Relaxed structures from a DFT study of interstitial H in amorphous Ga2O3

They can include metastable forms and reference structures, such as a clean host or a free molecule. Learned potentials proposed many of the starting structures, and made any amorphous part.

A periodic cell (Ga72HO108, charge +1), relaxed in r2SCAN:
181
Lattice="12.9476 0 0 0 12.9476 0 0 0 12.9476" pbc="T T T"
O 0.206 8.557 0.049
Ga 2.135 1.087 0.08
O 11.996 5.963 0.223
O 2.612 7.024 0.308
Ga 2.082 8.784 0.33
O 10.469 0.449 0.368
Ga 9.089 4.841 0.424
O 5.958 11.599 0.398
O 4.258 9.592 0.531
Ga 12.289 10.186 0.468
Ga 6.358 5.957 0.637
O 0.392 0.927 0.739
Ga 6.993 2.55 0.905
O 10.402 3.634 0.878
Ga 6.243 9.715 0.87
O 0.269 3.635 1.033
O 3.687 3.865 1.046
O 8.202 9.663 0.978
O 7.39 4.446 1.107
Ga 3.33 11.103 1.151
O 5.548 1.446 1.44
Ga 10.056 1.889 1.441
Ga 3.554 5.712 1.421
O 9.384 6.359 1.446
O 6.716 7.546 1.542
Ga 11.181 6.834 1.638
O 10.51 8.581 1.67
O 2.635 1.543 1.829
O 1.971 9.97 1.792
Ga 8.559 8.013 1.894
Ga 5.65 12.625 1.917
O 8.354 1.984 2.211
O 12.035 10.758 2.218
Ga 0.236 1.892 2.306
Ga 4.195 2.555 2.256
Ga 0.472 4.789 2.448
O 5.079 5.976 2.599
O 3.943 12.128 2.575
O 2.176 5.501 2.677
O 5.965 9.758 2.715
O 11.342 1.64 2.759
O 12.257 6.173 2.993
Ga 5.43 7.932 3.008
O 3.577 8.009 3.067
Ga 10.649 9.79 3.093
O 6.982 12.288 3.132
O 5.745 3.318 3.178
O 0.879 0.41 3.376
Ga 2.764 0.462 3.51
Ga 0.036 11.736 3.492
Ga 7.827 0.911 3.582
O 0.41 3.3 3.586
O 8.271 8.501 3.695
Ga 2.418 9.405 3.657
O 9.271 10.906 3.671
Ga 6.12 4.97 3.779
Ga 7.41 10.39 3.771
O 3.799 1.965 4.001
Ga 2.625 6.674 4.021
O 1.332 7.959 4.199
O 7.747 5.659 4.258
O 11.368 8.594 4.265
O 1.416 10.82 4.301
Ga 10.706 2.021 4.45
O 10.153 3.74 4.419
O 9.391 0.729 4.617
Ga 12.685 7.192 4.573
O 11.634 11.949 4.724
O 5.773 7.633 4.827
O 6.926 1.707 4.996
Ga 5.273 2.596 4.992
Ga 7.694 7.386 5.085
Ga 9.107 4.856 5.308
O 3.523 9.773 5.272
Ga 9.782 11.779 5.283
O 2.757 0.036 5.417
Ga 0.132 3.538 5.363
O 0.564 5.473 5.411
O 6.593 10.194 5.437
O 5.56 4.464 5.527
O 3.174 5.912 5.548
O 12.022 1.661 5.832
O 9.588 6.748 5.752
Ga 2.371 11.198 5.913
Ga 10.584 8.371 5.952
Ga 5.089 9.025 6.032
O 8.072 12.292 6.133
Ga 8.165 1.154 6.329
O 1.719 3.148 6.273
O 9.946 10.039 6.26
Ga 12.205 12.741 6.31
O 12.169 7.508 6.373
Ga 2.623 1.536 6.513
O 4.414 2.043 6.609
Ga 4.705 5.687 6.571
O 11.878 4.073 6.681
Ga 2.006 5.005 6.714
O 7.486 7.532 6.936
O 0.684 11.788 6.862
O 9.503 2.223 6.975
Ga 6.782 11.296 6.983
O 8.439 4.745 7.055
O 10.581 12.4 7.133
Ga 12.238 5.855 7.182
O 4.734 7.356 7.338
Ga 11.202 2.617 7.513
O 7.163 1.897 7.735
Ga 9.053 6.452 7.731
O 5.551 9.901 7.69
O 2.967 11.019 7.733
O 3.576 4.757 7.817
O 5.567 12.499 7.901
Ga 5.456 1.394 7.962
Ga 9.945 10.858 7.952
O 0.886 5.637 8.126
Ga 7.682 8.909 8.141
O 1.847 0.973 8.17
Ga 8.432 3.265 8.231
O 10.847 5.986 8.327
O 9.529 8.323 8.263
O 8.095 10.694 8.284
Ga 1.627 12.055 8.471
Ga 4.513 11.186 8.756
O 12.072 1.686 8.873
O 10.173 3.476 9.123
Ga 5.196 7.308 9.096
O 4.417 2.13 9.342
Ga 3.407 3.671 9.265
O 10.921 10.261 9.421
O 6.702 8.238 9.523
Ga 0.842 1.722 9.597
O 1.596 3.416 9.629
O 5.868 5.626 9.591
O 8.706 6.139 9.565
O 7.389 3.449 9.801
O 0.662 11.302 9.826
Ga 0.727 5.053 9.871
Ga 10.35 8.526 9.902
O 3.189 12.332 10.003
H 5.167 5.187 10.112
Ga 10.457 5.318 10.058
Ga 10.666 1.97 10.183
O 8.95 1.236 10.324
O 5.209 10.767 10.478
Ga 7.61 5.091 10.593
O 11.415 7.295 10.646
O 4.098 7.754 10.553
Ga 4.123 0.828 10.69
Ga 11.902 11.231 10.686
O 5.98 0.525 10.844
O 3.684 4.666 10.826
O 12.129 4.746 10.811
O 11.104 12.883 10.879
Ga 7.238 2.025 10.995
O 1.363 6.37 11.015
O 1.011 0.807 11.18
Ga 7.362 7.953 11.19
O 8.979 8.763 11.16
Ga 1.833 11.526 11.325
Ga 3.226 6.429 11.549
Ga 4.405 9.4 11.529
Ga 6.405 11.795 11.528
O 9.335 4.693 11.557
O 11.661 2.368 11.702
O 2.499 9.742 11.663
O 8.264 11.628 11.697
Ga 9.288 0.249 11.893
O 3.417 1.969 11.944
Ga 12.746 7.069 11.873
O 7.272 6.315 11.978
O 6.097 3.167 12.141
O 6.246 9.074 12.081
O 10.896 10.324 12.207
Ga 12.228 0.626 12.278
Ga 4.342 3.622 12.279
O 0.138 11.462 12.304
Ga 9.111 10.117 12.407
O 8.005 1.533 12.635
Ga 11.914 3.986 12.662
O 4.71 5.797 12.808
O 2.832 12.288 12.777

A periodic cell (Ga72HO108, charge +1), relaxed in HSE06:
181
Lattice="12.9476 0 0 0 12.9476 0 0 0 12.9476" pbc="T T T"
O 0.207 8.559 0.043
Ga 2.141 1.084 0.085
O 11.984 5.974 0.22
O 2.638 7.032 0.309
Ga 2.078 8.78 0.329
O 10.475 0.469 0.357
Ga 9.092 4.843 0.417
O 5.972 11.609 0.395
O 4.269 9.614 0.525
Ga 12.292 10.189 0.461
Ga 6.372 5.955 0.611
O 0.393 0.961 0.722
Ga 6.998 2.544 0.896
O 10.396 3.631 0.861
Ga 6.245 9.731 0.862
O 0.255 3.651 1.043
O 8.198 9.642 0.961
O 3.692 3.86 1.055
O 7.392 4.442 1.081
Ga 3.324 11.101 1.15
Ga 10.053 1.893 1.438
Ga 3.563 5.705 1.429
O 9.38 6.353 1.448
O 5.564 1.448 1.459
Ga 11.173 6.827 1.644
O 6.713 7.516 1.555
O 10.497 8.568 1.684
O 2.652 1.537 1.826
O 1.982 9.958 1.792
Ga 8.549 8.004 1.898
Ga 5.653 12.623 1.917
O 8.354 1.973 2.204
O 12.036 10.746 2.215
Ga 0.22 1.892 2.305
Ga 4.205 2.549 2.261
Ga 0.475 4.789 2.46
O 5.046 5.985 2.641
O 3.945 12.129 2.564
O 2.173 5.513 2.675
O 5.983 9.748 2.704
O 11.333 1.653 2.76
O 12.26 6.173 2.992
Ga 5.431 7.933 3.01
O 3.581 8.024 3.084
Ga 10.65 9.783 3.092
O 6.986 12.287 3.126
O 5.738 3.328 3.192
O 0.88 0.395 3.34
Ga 2.764 0.463 3.499
Ga 0.034 11.728 3.489
Ga 7.827 0.908 3.58
O 0.405 3.295 3.588
O 8.266 8.496 3.696
Ga 2.412 9.402 3.668
O 9.273 10.892 3.681
Ga 6.097 4.977 3.798
Ga 7.41 10.389 3.772
O 3.81 1.951 3.997
Ga 2.644 6.674 4.021
O 1.342 7.947 4.208
O 7.727 5.661 4.275
O 11.377 8.592 4.261
O 1.409 10.815 4.302
O 10.137 3.731 4.439
Ga 10.697 2.018 4.453
O 9.386 0.726 4.616
Ga 12.693 7.189 4.569
O 11.634 11.951 4.717
O 5.774 7.658 4.831
O 6.924 1.699 4.992
Ga 5.273 2.591 4.992
Ga 7.686 7.389 5.085
Ga 9.096 4.862 5.305
O 3.515 9.784 5.279
Ga 9.782 11.774 5.288
O 2.731 0.042 5.407
Ga 0.136 3.533 5.365
O 0.56 5.463 5.418
O 6.585 10.213 5.433
O 5.544 4.461 5.539
O 3.166 5.911 5.557
O 9.588 6.747 5.748
O 12.013 1.655 5.829
Ga 10.59 8.363 5.938
Ga 2.364 11.206 5.912
Ga 5.087 9.045 6.026
O 8.078 12.295 6.143
Ga 8.159 1.155 6.328
O 1.72 3.143 6.27
O 9.961 10.027 6.259
Ga 12.201 12.735 6.303
O 12.167 7.495 6.362
Ga 2.62 1.531 6.514
O 4.412 2.022 6.602
Ga 4.689 5.678 6.587
O 11.887 4.062 6.684
Ga 1.999 4.999 6.716
O 7.504 7.537 6.932
O 0.684 11.795 6.863
O 9.498 2.209 6.991
Ga 6.787 11.296 6.986
O 8.447 4.744 7.054
O 10.586 12.38 7.125
Ga 12.242 5.848 7.177
O 4.744 7.342 7.348
Ga 11.196 2.616 7.508
O 7.154 1.91 7.726
Ga 9.064 6.451 7.723
O 5.545 9.909 7.682
O 2.971 11.04 7.731
O 3.564 4.743 7.821
Ga 9.952 10.843 7.947
O 5.578 12.499 7.911
Ga 5.455 1.393 7.96
O 0.883 5.63 8.128
Ga 7.695 8.898 8.145
O 1.84 0.971 8.171
Ga 8.43 3.267 8.229
O 10.852 5.982 8.32
O 9.536 8.323 8.27
O 8.101 10.68 8.269
Ga 1.624 12.055 8.472
Ga 4.518 11.19 8.754
O 12.067 1.7 8.873
O 10.17 3.481 9.119
Ga 5.198 7.304 9.102
O 4.409 2.127 9.335
Ga 3.405 3.672 9.277
O 10.924 10.266 9.425
O 6.703 8.236 9.52
Ga 0.837 1.729 9.592
O 1.596 3.42 9.636
O 5.862 5.624 9.604
O 8.714 6.137 9.552
O 7.399 3.45 9.808
O 0.666 11.303 9.827
Ga 0.729 5.058 9.875
Ga 10.356 8.533 9.904
Ga 10.46 5.317 10.049
O 3.193 12.332 10.011
H 5.17 5.19 10.134
Ga 10.664 1.982 10.179
O 8.957 1.242 10.329
O 5.21 10.769 10.48
Ga 7.62 5.1 10.58
O 11.427 7.308 10.637
O 4.102 7.751 10.56
Ga 4.123 0.831 10.686
Ga 11.906 11.239 10.688
O 5.979 0.528 10.843
O 3.689 4.665 10.837
O 12.13 4.761 10.813
O 11.108 12.887 10.882
Ga 7.238 2.025 10.997
O 1.365 6.367 11.025
O 1.002 0.813 11.169
Ga 7.363 7.966 11.186
O 8.979 8.771 11.153
Ga 1.833 11.521 11.325
Ga 4.406 9.403 11.531
Ga 6.408 11.803 11.525
O 9.335 4.716 11.552
Ga 3.229 6.429 11.555
O 11.66 2.384 11.69
O 2.504 9.742 11.672
O 8.266 11.634 11.704
Ga 9.294 0.254 11.89
O 3.414 1.964 11.943
Ga 12.741 7.07 11.871
O 7.271 6.323 11.959
O 6.086 3.148 12.146
O 6.24 9.067 12.084
O 10.895 10.328 12.213
Ga 12.233 0.651 12.262
Ga 4.339 3.614 12.289
O 0.139 11.457 12.298
Ga 9.112 10.119 12.403
O 8.009 1.535 12.628
Ga 11.914 3.995 12.663
O 4.714 5.782 12.822
O 2.815 12.283 12.781

A periodic cell (Ga72HO108, charge +1), relaxed in r2SCAN:
181
Lattice="12.9476 0 0 0 12.9476 0 0 0 12.9476" pbc="T T T"
Ga 2.118 1.083 0.048
O 0.18 8.587 0.014
O 10.473 0.406 0.346
O 12.142 5.992 0.278
O 2.601 7.049 0.32
Ga 2.041 8.794 0.31
Ga 12.271 10.212 0.448
O 5.989 11.564 0.417
Ga 9.136 4.806 0.483
Ga 6.417 5.93 0.523
O 4.257 9.609 0.521
O 0.387 0.862 0.734
Ga 6.991 2.529 0.937
O 0.156 3.582 0.947
Ga 6.21 9.674 0.874
O 8.162 9.639 0.984
O 10.369 3.574 1.051
O 3.72 3.878 1.094
O 7.413 4.444 1.116
Ga 3.311 11.106 1.139
O 5.541 1.387 1.383
Ga 3.565 5.729 1.435
O 9.402 6.382 1.427
Ga 10.034 1.816 1.453
O 6.734 7.451 1.546
Ga 11.196 6.886 1.588
O 10.487 8.618 1.67
O 2.654 1.522 1.8
O 1.955 9.976 1.774
Ga 8.548 7.999 1.907
Ga 5.642 12.59 1.924
Ga 0.17 1.913 2.245
O 8.327 1.888 2.225
Ga 4.216 2.509 2.217
O 12.035 10.783 2.209
Ga 0.379 4.804 2.293
O 2.094 5.51 2.585
O 3.932 12.113 2.575
O 5.027 5.954 2.694
O 5.947 9.664 2.736
O 11.322 1.519 2.771
O 12.2 6.176 2.976
Ga 5.394 7.854 3.017
O 5.856 3.233 3.08
O 3.545 8.007 3.079
Ga 10.662 9.816 3.093
O 6.945 12.232 3.172
O 0.868 0.462 3.377
Ga 2.752 0.483 3.486
O 0.328 3.337 3.501
Ga 0.031 11.784 3.477
Ga 7.816 0.847 3.614
Ga 6.248 4.897 3.612
Ga 2.4 9.424 3.642
O 8.216 8.476 3.713
O 9.249 10.877 3.704
Ga 7.379 10.35 3.793
Ga 2.487 6.665 3.945
O 3.845 1.976 3.975
O 1.261 8.008 4.139
O 7.809 5.64 4.224
O 11.339 8.593 4.263
O 1.438 10.877 4.271
Ga 10.729 1.979 4.45
O 10.199 3.706 4.443
Ga 12.649 7.173 4.541
O 9.386 0.706 4.653
O 11.632 11.918 4.734
Ga 5.318 2.621 4.937
O 5.719 7.538 4.903
O 6.927 1.677 5.019
Ga 7.745 7.345 5.101
Ga 0.149 3.622 5.272
Ga 9.149 4.83 5.308
O 0.636 5.51 5.3
O 3.503 9.799 5.277
Ga 9.781 11.745 5.311
O 2.797 0.079 5.404
O 5.574 4.524 5.376
O 3.18 5.988 5.465
O 6.562 10.167 5.473
O 12.033 1.648 5.84
O 9.579 6.743 5.77
Ga 10.588 8.353 5.947
Ga 2.374 11.245 5.9
Ga 4.913 6.104 6.056
Ga 5.032 9.104 6.104
O 1.749 3.184 6.15
O 8.075 12.275 6.169
Ga 8.211 1.148 6.342
O 9.919 9.993 6.295
Ga 12.196 12.737 6.315
O 12.165 7.475 6.358
Ga 2.625 1.575 6.49
O 4.429 2.182 6.618
Ga 2.053 5.036 6.618
O 11.952 4.117 6.666
O 0.704 11.819 6.848
O 7.438 7.472 6.936
O 9.568 2.191 7.01
O 8.471 4.711 7.04
Ga 6.784 11.301 7.025
H 4.053 3.75 7.108
O 10.581 12.353 7.146
Ga 12.278 5.877 7.257
O 4.631 7.437 7.302
Ga 11.286 2.637 7.491
O 3.708 4.558 7.583
O 7.202 1.925 7.717
O 2.993 11.066 7.724
Ga 9.043 6.412 7.771
O 5.562 9.932 7.756
O 5.566 12.546 7.901
Ga 5.494 1.447 7.962
Ga 9.919 10.825 7.976
O 1.916 1.003 8.146
O 1.01 5.69 8.058
Ga 7.596 8.856 8.171
Ga 8.511 3.25 8.253
O 9.436 8.263 8.342
O 8.072 10.639 8.316
O 10.85 6 8.355
Ga 1.645 12.106 8.453
Ga 4.51 11.25 8.801
O 12.182 1.737 8.857
O 10.229 3.466 9.123
Ga 5.073 7.163 9.057
O 4.547 2.245 9.372
Ga 3.825 3.98 9.383
O 5.436 5.372 9.419
O 10.929 10.233 9.421
O 1.841 3.493 9.459
O 6.661 7.992 9.498
Ga 0.981 1.863 9.571
O 8.638 5.923 9.56
O 7.444 3.426 9.819
Ga 0.91 5.052 9.843
O 0.693 11.341 9.804
Ga 10.328 8.522 9.939
O 3.244 12.377 9.995
Ga 10.711 1.921 10.133
Ga 10.511 5.286 10.08
Ga 7.103 5.153 10.237
O 8.957 1.232 10.305
O 4.081 7.746 10.534
O 5.244 10.754 10.503
Ga 4.157 0.902 10.667
O 12.289 4.744 10.701
O 11.378 7.287 10.678
Ga 11.919 11.238 10.663
O 11.129 12.894 10.83
O 6 0.538 10.861
O 1.389 6.5 10.928
Ga 7.245 2.038 11.02
O 3.431 4.67 11.052
O 1.033 0.91 11.161
Ga 7.351 7.889 11.184
O 8.93 8.761 11.17
Ga 1.851 11.51 11.309
Ga 4.409 9.377 11.518
Ga 3.211 6.469 11.582
O 2.507 9.737 11.642
Ga 6.405 11.817 11.552
O 11.586 2.363 11.697
O 8.262 11.635 11.704
O 9.979 4.775 11.806
O 7.28 6.163 11.824
Ga 12.77 7.051 11.833
Ga 9.3 0.257 11.87
O 3.446 1.957 11.971
O 6.209 8.945 12.104
Ga 12.238 0.672 12.24
O 6.075 3.181 12.156
O 10.868 10.342 12.198
Ga 4.314 3.618 12.325
O 0.137 11.456 12.256
Ga 9.088 10.118 12.425
O 8.045 1.583 12.638
Ga 11.722 4.041 12.565
O 2.818 12.279 12.758
O 4.726 5.857 12.858

A periodic cell (Ga72HO108, charge +1), relaxed in HSE06:
181
Lattice="12.9476 0 0 0 12.9476 0 0 0 12.9476" pbc="T T T"
O 0.185 8.587 0.014
Ga 2.124 1.077 0.052
O 10.477 0.426 0.338
O 12.128 6.006 0.272
O 2.632 7.058 0.321
Ga 2.041 8.789 0.311
Ga 12.275 10.211 0.443
O 6.004 11.575 0.414
Ga 9.139 4.807 0.481
Ga 6.425 5.925 0.504
O 4.272 9.631 0.513
O 0.388 0.894 0.72
Ga 6.997 2.522 0.921
Ga 6.217 9.689 0.865
O 0.138 3.599 0.963
O 10.36 3.57 1.036
O 8.162 9.619 0.967
O 3.723 3.869 1.102
O 7.415 4.435 1.084
Ga 3.31 11.104 1.138
O 5.559 1.391 1.41
Ga 3.573 5.717 1.437
O 9.399 6.375 1.434
Ga 10.03 1.82 1.453
Ga 11.19 6.877 1.596
O 6.733 7.426 1.553
O 10.476 8.603 1.686
O 2.671 1.513 1.797
O 1.972 9.964 1.776
Ga 8.54 7.991 1.909
Ga 5.647 12.588 1.926
Ga 0.155 1.915 2.245
O 8.324 1.876 2.218
Ga 4.225 2.505 2.224
O 12.038 10.769 2.207
Ga 0.386 4.802 2.312
O 2.096 5.522 2.584
O 3.935 12.114 2.564
O 5.005 5.962 2.716
O 5.966 9.656 2.724
O 11.314 1.534 2.774
O 12.208 6.177 2.977
Ga 5.399 7.856 3.016
O 5.844 3.248 3.102
O 3.555 8.021 3.097
Ga 10.664 9.807 3.093
O 6.949 12.231 3.17
O 0.869 0.446 3.345
Ga 2.751 0.484 3.478
O 0.332 3.33 3.508
Ga 0.03 11.775 3.475
Ga 7.813 0.847 3.613
Ga 6.223 4.909 3.635
O 8.209 8.469 3.713
Ga 2.398 9.424 3.653
O 9.251 10.86 3.714
Ga 7.378 10.347 3.797
Ga 2.509 6.67 3.942
O 3.851 1.965 3.975
O 1.274 7.999 4.148
O 7.793 5.638 4.237
O 11.351 8.591 4.262
O 1.432 10.873 4.274
Ga 10.72 1.975 4.455
O 10.186 3.697 4.462
Ga 12.662 7.171 4.54
O 9.379 0.703 4.653
O 11.63 11.92 4.726
Ga 5.316 2.62 4.939
O 5.718 7.543 4.905
O 6.924 1.673 5.016
Ga 7.743 7.344 5.102
Ga 0.155 3.62 5.277
Ga 9.14 4.833 5.306
O 0.632 5.502 5.31
O 3.497 9.809 5.286
Ga 9.779 11.739 5.314
O 2.774 0.086 5.398
O 5.558 4.533 5.393
O 3.173 5.991 5.472
O 6.555 10.172 5.471
O 12.022 1.639 5.84
O 9.577 6.743 5.766
Ga 10.595 8.345 5.936
Ga 2.368 11.253 5.902
Ga 4.905 6.122 6.052
Ga 5.026 9.119 6.108
O 1.75 3.183 6.153
O 8.075 12.275 6.173
Ga 8.204 1.147 6.341
O 12.163 7.461 6.35
O 9.936 9.982 6.296
Ga 12.19 12.73 6.307
Ga 2.624 1.575 6.493
O 4.426 2.176 6.616
Ga 2.048 5.036 6.621
O 11.958 4.105 6.668
O 0.7 11.826 6.85
O 7.452 7.476 6.934
O 9.562 2.179 7.021
O 8.477 4.709 7.038
Ga 6.785 11.3 7.026
H 4.046 3.758 7.114
O 10.581 12.337 7.135
Ga 12.278 5.868 7.253
O 4.639 7.446 7.303
Ga 11.277 2.632 7.484
O 3.691 4.55 7.595
O 7.196 1.932 7.71
O 2.992 11.086 7.723
Ga 9.052 6.408 7.767
O 5.552 9.949 7.752
O 5.572 12.551 7.907
Ga 5.492 1.448 7.958
Ga 9.925 10.814 7.971
O 1.907 1.004 8.147
O 1.003 5.682 8.061
Ga 7.615 8.845 8.171
Ga 8.506 3.25 8.251
O 9.445 8.258 8.348
O 8.078 10.626 8.299
O 10.852 5.993 8.351
Ga 1.641 12.109 8.454
Ga 4.51 11.259 8.801
O 12.173 1.75 8.858
O 10.22 3.468 9.12
Ga 5.074 7.168 9.057
O 4.54 2.24 9.366
Ga 3.808 3.968 9.386
O 5.438 5.382 9.408
O 10.928 10.242 9.426
O 1.832 3.497 9.481
O 8.64 5.917 9.549
O 6.662 8.001 9.493
Ga 0.972 1.867 9.568
O 7.443 3.426 9.82
Ga 0.903 5.059 9.846
O 0.697 11.343 9.806
Ga 10.334 8.53 9.94
O 3.249 12.378 10
Ga 10.708 1.934 10.131
Ga 10.508 5.279 10.074
Ga 7.101 5.159 10.215
O 8.965 1.236 10.31
O 4.086 7.744 10.539
O 5.244 10.758 10.507
Ga 4.159 0.903 10.666
O 12.284 4.758 10.702
O 11.397 7.306 10.663
Ga 11.923 11.246 10.667
O 11.137 12.899 10.837
O 6 0.539 10.858
O 1.393 6.491 10.942
Ga 7.245 2.037 11.017
O 3.45 4.667 11.052
O 1.025 0.918 11.154
Ga 7.351 7.897 11.177
O 8.93 8.765 11.163
Ga 1.851 11.499 11.31
Ga 4.413 9.378 11.52
Ga 6.409 11.822 11.548
Ga 3.219 6.464 11.584
O 11.585 2.381 11.687
O 2.514 9.735 11.652
O 8.266 11.639 11.709
O 9.982 4.793 11.806
O 7.268 6.17 11.802
Ga 12.767 7.055 11.831
Ga 9.306 0.26 11.869
O 3.445 1.95 11.971
O 6.208 8.939 12.105
Ga 12.243 0.701 12.227
O 6.065 3.156 12.159
O 10.868 10.343 12.205
Ga 4.313 3.611 12.332
O 0.141 11.445 12.251
Ga 9.09 10.117 12.419
O 8.045 1.578 12.629
Ga 11.718 4.054 12.566
O 2.803 12.273 12.761
O 4.731 5.832 12.866

A periodic cell (Ga72HO108, charge +1), relaxed in r2SCAN:
181
Lattice="12.9476 0 0 0 12.9476 0 0 0 12.9476" pbc="T T T"
O 0.191 8.621 0.022
Ga 2.131 1.11 0.052
O 12.139 6.003 0.248
Ga 9.142 4.863 0.338
O 2.584 7.076 0.308
Ga 2.059 8.834 0.317
O 10.447 0.434 0.387
Ga 12.263 10.233 0.44
O 5.981 11.58 0.388
Ga 6.392 5.964 0.53
O 4.262 9.628 0.511
O 0.4 0.89 0.735
Ga 6.231 9.694 0.841
O 7.432 4.443 0.928
O 0.196 3.604 0.981
O 10.372 3.642 0.981
O 3.736 3.907 1.031
O 8.183 9.651 0.952
Ga 3.33 11.13 1.142
O 5.561 1.413 1.292
Ga 7.074 2.591 1.261
Ga 3.559 5.754 1.39
O 9.411 6.39 1.367
Ga 10.117 1.89 1.465
O 6.75 7.474 1.536
Ga 11.209 6.874 1.59
O 10.514 8.616 1.661
O 2.651 1.585 1.81
O 1.971 10.007 1.783
Ga 8.574 8.012 1.87
Ga 5.668 12.626 1.886
Ga 4.261 2.539 2.151
O 12.042 10.805 2.197
Ga 0.249 1.925 2.265
O 8.457 1.894 2.329
Ga 0.415 4.811 2.344
O 2.124 5.527 2.579
O 5.036 5.963 2.626
O 3.962 12.16 2.555
O 5.979 9.704 2.693
O 11.386 1.562 2.772
O 5.991 3.289 2.852
O 12.221 6.182 2.981
Ga 5.419 7.89 2.987
O 3.567 8.033 3.025
Ga 10.682 9.819 3.08
O 6.978 12.245 3.123
O 0.911 0.454 3.364
Ga 2.798 0.514 3.487
O 0.382 3.342 3.534
Ga 0.06 11.783 3.471
Ga 6.18 4.908 3.641
Ga 2.417 9.426 3.647
Ga 7.889 0.787 3.651
O 8.283 8.48 3.682
O 9.278 10.894 3.694
Ga 7.414 10.341 3.761
O 3.972 1.989 3.911
Ga 2.582 6.687 3.923
O 7.777 5.628 4.203
O 1.31 7.985 4.165
O 11.404 8.61 4.243
O 1.445 10.865 4.278
Ga 10.762 1.972 4.45
O 10.243 3.702 4.418
Ga 12.693 7.161 4.572
O 9.441 0.696 4.687
O 11.657 11.917 4.726
O 5.766 7.601 4.811
O 6.977 1.712 4.978
Ga 5.317 2.54 5.05
Ga 7.682 7.353 5.047
Ga 9.158 4.833 5.233
Ga 0.12 3.606 5.305
O 5.534 4.42 5.344
O 3.536 9.797 5.254
Ga 9.805 11.74 5.32
O 2.792 0.101 5.383
O 0.554 5.499 5.37
O 3.142 5.916 5.428
O 6.596 10.179 5.43
O 9.593 6.734 5.72
O 12.046 1.633 5.853
Ga 10.581 8.355 5.875
Ga 2.411 11.251 5.884
Ga 5.081 9.022 6.023
O 8.075 12.294 6.148
O 1.715 3.164 6.177
O 9.91 9.976 6.282
Ga 12.223 12.713 6.314
Ga 8.207 1.161 6.362
Ga 4.697 5.729 6.377
O 12.125 7.474 6.383
Ga 2.622 1.582 6.526
O 4.435 2.02 6.612
O 11.901 4.09 6.697
Ga 2.006 5.012 6.664
O 0.726 11.79 6.841
O 7.48 7.502 6.895
O 8.521 4.7 6.972
Ga 6.792 11.289 6.985
O 9.574 2.152 7.073
O 10.603 12.321 7.141
O 4.709 7.372 7.248
Ga 12.23 5.858 7.254
Ga 11.299 2.587 7.516
O 3.614 4.77 7.617
O 7.175 1.987 7.676
Ga 9.063 6.435 7.668
O 5.569 9.912 7.689
O 3.017 11.07 7.712
O 5.624 12.528 7.938
Ga 5.499 1.432 7.988
Ga 9.925 10.797 7.969
O 1.897 0.972 8.149
O 0.926 5.687 8.094
Ga 8.532 3.296 8.236
Ga 7.572 8.865 8.15
O 8.08 10.639 8.292
O 10.769 5.962 8.398
O 9.409 8.229 8.381
Ga 1.654 12.079 8.45
H 7.244 6.085 8.759
Ga 4.54 11.23 8.772
O 12.177 1.683 8.881
Ga 5.007 7.197 9.046
O 10.282 3.45 9.148
O 4.519 2.261 9.346
Ga 3.792 4.008 9.268
O 8.053 5.941 9.272
O 1.84 3.46 9.379
O 5.36 5.389 9.423
O 10.934 10.216 9.417
O 6.556 8.11 9.482
Ga 0.98 1.847 9.564
O 7.561 3.411 9.808
O 0.691 11.342 9.81
Ga 1.029 5.06 9.867
Ga 10.345 8.503 9.944
O 3.246 12.383 9.998
Ga 10.773 5.166 10.069
Ga 10.71 1.875 10.17
O 8.942 1.235 10.404
Ga 6.769 4.878 10.543
O 4.036 7.803 10.51
O 5.257 10.769 10.485
Ga 4.135 0.933 10.642
O 11.428 7.258 10.633
Ga 11.911 11.248 10.651
O 12.435 4.656 10.753
O 5.985 0.587 10.879
O 1.371 6.589 10.899
O 11.132 12.903 10.85
Ga 7.229 2.074 11.042
O 3.285 4.734 10.97
Ga 7.319 7.869 11.12
O 1.054 0.914 11.168
O 8.92 8.729 11.151
Ga 1.852 11.553 11.312
Ga 4.412 9.408 11.51
Ga 6.393 11.852 11.529
Ga 3.176 6.528 11.553
O 2.507 9.78 11.65
O 11.583 2.358 11.735
O 5.969 3.515 11.696
O 9.984 4.824 11.676
O 8.25 11.667 11.725
O 7.295 6.172 11.825
Ga 12.787 7.108 11.845
Ga 9.225 0.316 11.98
O 3.46 1.988 11.972
O 6.205 8.932 12.088
Ga 12.256 0.655 12.245
Ga 4.231 3.701 12.225
O 10.871 10.321 12.168
O 0.123 11.495 12.262
Ga 9.083 10.117 12.377
Ga 11.799 4.036 12.596
O 7.939 1.724 12.72
O 4.714 5.896 12.79
O 2.823 12.309 12.77
